Orthorhombic BaAu2SnSe4 from first principles

BaAu2SnSe4 was derived from BaAu2SiSe4 (I222; itself a constructed crystal) by replacing Si by Sn.

r2SCAN: meta-GGA DFT (our DFT code), gave the structure
HSE06: hybrid DFT (our DFT code), at the r2SCAN geometry

Computing times, on virtual CPUs of a shared AMD EPYC server
Method | k-points | One run
r2SCAN (our DFT code) | 5×5×5 | 2.5 min on 1 CPU
MS-PBEl (VASP) | 5×5×5 | not given
r2SCAN+D3(BJ) (VASP) | 5×5×5 | not given
r2SCAN0 (VASP) | 3×3×3 | not given
HSE06 (our DFT code) | 3×3×3 | 1.7 min on 1 CPU
One run is the wall time to compute the 8-atom cell from scratch, at fixed geometry with those k-points, plus any analysis of its bands, orbitals and charges, which differs between methods.

For the thermal conductivity, force constants were fitted to randomly displaced supercells, with k-meshes of their own, for the phonons' Boltzmann equation with three-phonon, four-phonon and isotope scattering. The crystal is perfect, ordered and at its 0 K volume, and conduction and scattering by electrons are left out. With r2SCAN or PBEsol, half of about 90 measured crystals came within a fifth and nine in ten within a factor of 2, not counting the softest and most anharmonic, for which no value is given. Heat that tunnels between modes is added, by Wigner's formula. A learned potential lacks long-range dipole forces, and is typically 10 to 25% from DFT.

The crystal is orthorhombic (I222). Its primitive cell in fractional coordinates:
a, b, c = 6.823, 6.823, 6.823 Å; α, β, γ = 119.74°, 106.01°, 103.19°
Sn 0.5 0.5 0
Se 0.8569 0.8923 0.3919
Se 0.5004 0.465 0.6081
Se 0.1431 0.535 0.0354
Se 0.4996 0.1077 0.9646
Ba 0 0 0
Au 0.6751 0.1751 0.5
Au 0.3249 0.8249 0.5

Method | Band gap (eV) | Formation energy (eV/atom) | Volume per atom (Å³) | Mean lattice thermal conductivity at 300 K (W/(m K))
r2SCAN | 1.03 | −0.832 | 29.80 | 0.638
HSE06 | 1.43 | n/a | n/a | n/a

In r2SCAN the valence edge is mainly Se p, Au s and Au d. r2SCAN0 typically makes a semiconductor's gap 0.7 eV too wide. The hybrid r2SCAN0 in the program VASP disagrees on the band gap, giving 2.30 eV. PBEsol in our DFT code disagrees on the band gap, giving 0.33 eV.

At 0 K, r2SCAN finds no imaginary vibration at the zone centre.